Relaxed surfaces of TiO (C2/m)

Miller indices refer to the conventional cell with roughly a = 9.3 Å, b = 4.1 Å, c = 5.8 Å, beta = 107.5°. A slab's termination, or an adsorbate's site, needn't be the most stable one. Unless it was free, the lattice is the bulk crystal's, which may come from another functional.

A (010) slab (25 O and 25 Ti atoms), relaxed in PBEsol:
50
Lattice="5.763 0 0 2.7477 8.7851 0 0 0 22.9456" pbc="T T F"
O 1.374 4.393 7.117
O 1.541 1.516 7.285
O 4.252 1.57 7.3
O 4.258 7.215 7.3
O 6.969 7.269 7.285
Ti 2.881 0 7.444
Ti 2.877 3.09 7.428
Ti 5.633 5.695 7.428
Ti 5.781 2.86 7.473
Ti 2.73 5.925 7.473
O 0 0 9.415
Ti 1.451 1.423 9.383
Ti 4.331 1.35 9.383
O 2.873 2.913 9.42
O 5.735 2.909 9.424
Ti 4.255 4.393 9.416
O 2.776 5.876 9.424
O 5.638 5.872 9.42
Ti 4.179 7.435 9.383
Ti 7.059 7.362 9.383
Ti 2.881 0 11.473
O 1.458 1.486 11.473
O 4.255 1.49 11.473
Ti 5.724 2.919 11.473
Ti 2.84 3.071 11.473
O 1.374 4.393 11.473
Ti 5.67 5.714 11.473
Ti 2.787 5.866 11.473
O 4.255 7.295 11.473
O 7.053 7.299 11.473
O 0 0 13.531
O 2.873 2.913 13.525
O 5.735 2.909 13.521
Ti 4.255 4.393 13.53
O 2.776 5.876 13.521
O 5.638 5.872 13.525
Ti 1.451 1.423 13.562
Ti 4.331 1.35 13.563
Ti 4.179 7.435 13.563
Ti 7.059 7.362 13.562
Ti 2.881 0 15.501
Ti 5.781 2.86 15.472
Ti 2.877 3.09 15.518
Ti 5.633 5.695 15.518
Ti 2.73 5.925 15.472
O 4.252 1.57 15.646
O 4.258 7.215 15.646
O 1.541 1.516 15.66
O 6.969 7.269 15.66
O 1.374 4.393 15.829

A (20-1) slab (15 O and 15 Ti atoms), relaxed in PBEsol with the first 10 atoms held:
30
Lattice="4.1228 0 0 2.0614 6.2096 0 0 0 25.0034" pbc="T T F"
O 2.061 1.978 11.427
Ti 4.123 1.948 11.459
O 4.123 4.032 11.486
Ti 2.061 4.063 11.453
Ti 4.123 6.11 11.456
Ti 2.061 6.178 13.412
O 4.123 1.937 13.494
O 2.061 4.053 13.507
O 4.123 6.031 13.482
Ti 4.123 3.906 13.577
O 4.123 4.038 7.081
O 2.061 6.207 7.138
Ti 4.123 2.046 7.483
Ti 2.061 4.093 7.509
Ti 4.123 6.111 7.466
Ti 2.061 2.064 9.326
Ti 2.061 6.087 9.3
O 4.123 1.99 9.436
O 2.061 4.074 9.429
O 4.123 6.123 9.432
O 2.061 1.888 15.512
O 2.061 6.033 15.496
Ti 4.123 1.899 15.57
Ti 2.061 3.972 15.553
Ti 4.123 5.999 15.561
Ti 2.061 1.699 17.496
Ti 4.123 4.073 17.454
O 2.061 3.772 17.613
O 4.123 5.998 17.601
O 4.123 1.996 17.655
